Relaxed structures: Im-3m Ta(110) on Pnma PtSi(100)

11 cells of Ta(110) on 4 of PtSi(100), with [3-3-1] along [010]; the film is strained by +2.3% and −0.9% in the plane and −0.6% along its normal. The learned potential PET-MAD placed the film on the substrate, for up to three pairs of terminations. DFT then relaxed up to 6 Å on each side of the interface, with the rest of the substrate held and the rest of the film rigid, and the same atoms of each slab alone.

The interface (Pt40Si40Ta55), relaxed in r2SCAN+rVV10:
135
Lattice="7.2123 0 0 0 11.8633 0 0 0 38.4" pbc="T T F"
Si 0.893 0.511 7.274
Si 4.499 0.511 7.274
Si 0.893 6.442 7.274
Si 4.499 6.442 7.274
Pt 2.695 1.81 8.089
Pt 6.301 1.81 8.089
Pt 2.695 7.742 8.089
Pt 6.301 7.742 8.089
Pt 0.895 4.213 8.197
Pt 4.501 4.213 8.197
Pt 0.895 10.145 8.197
Pt 4.501 10.145 8.197
Si 2.699 5.472 9.038
Si 6.306 5.472 9.038
Si 2.699 11.403 9.038
Si 6.306 11.403 9.038
Si 0.897 2.467 9.871
Si 4.503 2.467 9.871
Si 0.897 8.399 9.871
Si 4.503 8.399 9.871
Pt 2.699 1.109 10.927
Pt 6.305 1.109 10.927
Pt 2.699 7.041 10.927
Pt 6.305 7.041 10.927
Pt 0.894 4.755 11.016
Pt 4.5 4.755 11.016
Pt 0.894 10.687 11.016
Pt 4.5 10.687 11.016
Si 2.699 3.408 11.891
Si 6.305 3.408 11.891
Si 2.699 9.34 11.891
Si 6.305 9.34 11.891
Si 0.901 0.491 12.757
Si 4.508 0.491 12.757
Si 0.901 6.422 12.757
Si 4.508 6.422 12.757
Pt 2.705 1.819 13.723
Pt 6.311 1.819 13.723
Pt 2.705 7.751 13.723
Pt 6.311 7.751 13.723
Pt 0.901 4.113 13.78
Pt 4.508 4.113 13.78
Pt 0.901 10.044 13.78
Pt 4.508 10.044 13.78
Si 2.705 5.441 14.747
Si 6.311 5.441 14.747
Si 2.705 11.373 14.747
Si 6.311 11.373 14.747
Si 4.541 8.414 15.545
Si 0.882 2.499 15.58
Si 4.53 2.5 15.572
Si 0.892 8.435 15.553
Pt 2.721 1.193 16.486
Pt 2.709 7.105 16.459
Pt 6.322 7.086 16.545
Pt 4.53 10.739 16.491
Pt 6.317 1.17 16.576
Pt 0.873 4.794 16.598
Pt 4.521 4.776 16.604
Pt 0.878 10.749 16.595
Si 2.712 9.451 17.461
Si 2.651 3.469 17.555
Si 6.356 9.344 17.603
Si 6.287 3.433 17.692
Si 0.941 6.479 18.332
Si 4.513 6.451 18.341
Si 4.48 0.502 18.352
Si 0.771 0.474 18.462
Pt 2.795 7.836 19.198
Pt 4.575 9.996 19.201
Pt 2.587 1.779 19.295
Pt 6.362 7.655 19.427
Pt 0.961 9.964 19.444
Pt 6.164 1.776 19.497
Pt 0.867 4.116 19.489
Pt 4.191 4.157 19.456
Si 6.115 5.317 20.016
Si 2.81 11.383 20.058
Si 2.481 5.812 20.241
Si 6.316 11.223 20.211
Ta 3.438 1.406 21.939
Ta 0.913 2.447 21.885
Ta 5.547 3.494 21.933
Ta 4.794 6.828 21.86
Ta 2.11 7.959 21.872
Ta 6.681 8.992 21.892
Ta 0.31 5.747 22.027
Ta 4.128 10.145 21.96
Ta 1.39 11.113 22.131
Ta 2.913 4.474 22.181
Ta 6.053 0.507 22.32
Ta 5.117 5.226 24.246
Ta 4.433 8.409 24.216
Ta 1.158 0.904 24.346
Ta 3.152 3.017 24.349
Ta 0.54 4.118 24.275
Ta 2.472 6.295 24.294
Ta 7.054 7.367 24.274
Ta 1.805 9.485 24.296
Ta 6.39 10.534 24.346
Ta 3.777 11.662 24.317
Ta 5.769 2.043 24.4
Ta 6.083 0.345 26.582
Ta 3.461 1.423 26.582
Ta 0.838 2.502 26.582
Ta 5.428 3.58 26.582
Ta 2.805 4.659 26.582
Ta 0.182 5.737 26.582
Ta 4.772 6.816 26.582
Ta 2.149 7.894 26.582
Ta 6.739 8.973 26.582
Ta 4.117 10.051 26.582
Ta 1.494 11.13 26.582
Ta 1.169 0.883 28.933
Ta 5.758 1.961 28.933
Ta 3.136 3.04 28.933
Ta 0.513 4.118 28.933
Ta 5.103 5.197 28.933
Ta 2.48 6.275 28.933
Ta 7.07 7.354 28.933
Ta 4.447 8.432 28.933
Ta 1.824 9.511 28.933
Ta 6.414 10.589 28.933
Ta 3.791 11.668 28.933
Ta 6.093 0.342 31.125
Ta 3.471 1.421 31.125
Ta 0.848 2.499 31.125
Ta 5.438 3.578 31.125
Ta 2.815 4.656 31.125
Ta 0.193 5.735 31.125
Ta 4.782 6.813 31.125
Ta 2.16 7.892 31.125
Ta 6.749 8.97 31.125
Ta 4.127 10.049 31.125
Ta 1.504 11.127 31.125

The strained slab of Im-3m Ta(110) alone (Ta55), relaxed in r2SCAN+rVV10:
55
Lattice="7.2123 0 0 0 11.8633 0 0 0 22.4" pbc="T T F"
Ta 6.07 0.343 6.688
Ta 3.446 1.421 6.688
Ta 0.825 2.499 6.688
Ta 5.414 3.578 6.688
Ta 2.791 4.656 6.688
Ta 0.169 5.735 6.688
Ta 4.758 6.814 6.688
Ta 2.135 7.892 6.688
Ta 6.725 8.97 6.688
Ta 4.102 10.049 6.688
Ta 1.48 11.127 6.688
Ta 1.152 0.882 8.905
Ta 5.741 1.96 8.905
Ta 3.119 3.039 8.905
Ta 0.496 4.117 8.905
Ta 5.086 5.196 8.905
Ta 2.463 6.274 8.905
Ta 7.053 7.353 8.905
Ta 4.43 8.431 8.905
Ta 1.807 9.51 8.905
Ta 6.397 10.588 8.905
Ta 3.774 11.666 8.905
Ta 6.069 0.342 11.202
Ta 3.447 1.421 11.202
Ta 0.824 2.499 11.202
Ta 5.414 3.578 11.202
Ta 2.791 4.656 11.202
Ta 0.169 5.735 11.202
Ta 4.758 6.813 11.202
Ta 2.135 7.892 11.202
Ta 6.725 8.97 11.202
Ta 4.103 10.049 11.202
Ta 1.48 11.127 11.202
Ta 1.155 0.88 13.553
Ta 5.744 1.959 13.553
Ta 3.122 3.037 13.553
Ta 0.499 4.116 13.553
Ta 5.089 5.194 13.553
Ta 2.466 6.273 13.553
Ta 7.056 7.351 13.553
Ta 4.433 8.43 13.553
Ta 1.81 9.508 13.553
Ta 6.4 10.587 13.553
Ta 3.777 11.665 13.553
Ta 6.08 0.34 15.745
Ta 3.457 1.418 15.745
Ta 0.834 2.497 15.745
Ta 5.424 3.575 15.745
Ta 2.801 4.654 15.745
Ta 0.179 5.732 15.745
Ta 4.768 6.811 15.745
Ta 2.146 7.889 15.745
Ta 6.735 8.968 15.745
Ta 4.112 10.046 15.745
Ta 1.49 11.124 15.745
